Relaxed surfaces of NbMnSi (P-62m)

Miller indices refer to the conventional cell with roughly a = 6.4 Å, c = 3.6 Å. A slab's termination, or an adsorbate's site, needn't be the most stable one. Unless it was free, the lattice is the bulk crystal's, which may come from another functional.

A (10-11) slab (24 Mn, 24 Nb and 24 Si atoms), relaxed in r2SCAN with the first 28 atoms held:
72
Lattice="7.3943 0 0 1.6922 11.6739 0 0 0 26.4839" pbc="T T F"
Si 4.848 2.377 11.111
Si 1.997 8.214 11.111
Nb 2.835 0.737 11.61
Si 1.175 4.182 11.622
Nb 7.378 6.574 11.61
Si 5.718 10.018 11.622
Si 0.304 0.156 12.109
Si 4.848 5.993 12.109
Mn 6.29 3.976 12.367
Mn 3.438 9.813 12.367
Nb 3.517 3.842 12.853
Nb 8.06 9.679 12.853
Mn 1.018 2.305 13.105
Mn 5.561 8.142 13.105
Nb 5.686 1.308 13.379
Nb 2.835 7.145 13.379
Mn 1.018 5.031 13.858
Mn 5.561 10.868 13.858
Si 3.155 1.551 14.105
Si 7.699 7.388 14.105
Si 6.877 3.355 14.617
Nb 5.686 5.747 14.604
Si 4.026 9.192 14.617
Nb 2.835 11.584 14.604
Si 3.155 5.166 15.103
Si 7.699 11.003 15.103
Mn 4.597 3.149 15.361
Mn 1.746 8.986 15.361
Nb 1.612 2.944 7.624
Nb 6.156 8.781 7.624
Mn 7.251 0.886 7.913
Mn 4.4 6.723 7.913
Si 6.507 3.227 8.072
Si 3.656 9.064 8.072
Si 2.869 4.982 8.489
Si 7.413 10.819 8.489
Nb 4.582 1.558 8.735
Nb 1.731 7.394 8.735
Si 2.04 0.91 9.07
Si 6.583 6.747 9.07
Mn 7.978 4.769 9.33
Mn 5.127 10.606 9.33
Nb 5.172 4.632 9.859
Nb 2.321 10.469 9.859
Mn 2.703 3.124 10.098
Mn 7.246 8.961 10.098
Nb 7.404 2.141 10.407
Nb 4.553 7.978 10.407
Mn 5.556 0.028 10.793
Mn 2.705 5.865 10.793
Nb 1.815 3.007 15.829
Nb 6.358 8.844 15.829
Mn 6.715 1.504 16.159
Mn 3.864 7.341 16.159
Nb 4.014 0.499 16.362
Nb 1.163 6.336 16.362
Mn 6.762 4.206 16.858
Mn 3.911 10.043 16.858
Si 1.512 0.646 17.152
Si 6.056 6.483 17.152
Nb 3.957 4.944 17.501
Nb 8.5 10.781 17.501
Si 5.177 2.642 17.745
Si 2.326 8.479 17.745
Si 1.467 4.319 18.143
Si 6.01 10.156 18.143
Mn 2.911 2.327 18.337
Mn 7.454 8.164 18.337
Nb 7.515 2.155 18.581
Nb 4.664 7.992 18.581
Mn 5.195 0.624 19.083
Mn 2.344 6.461 19.083
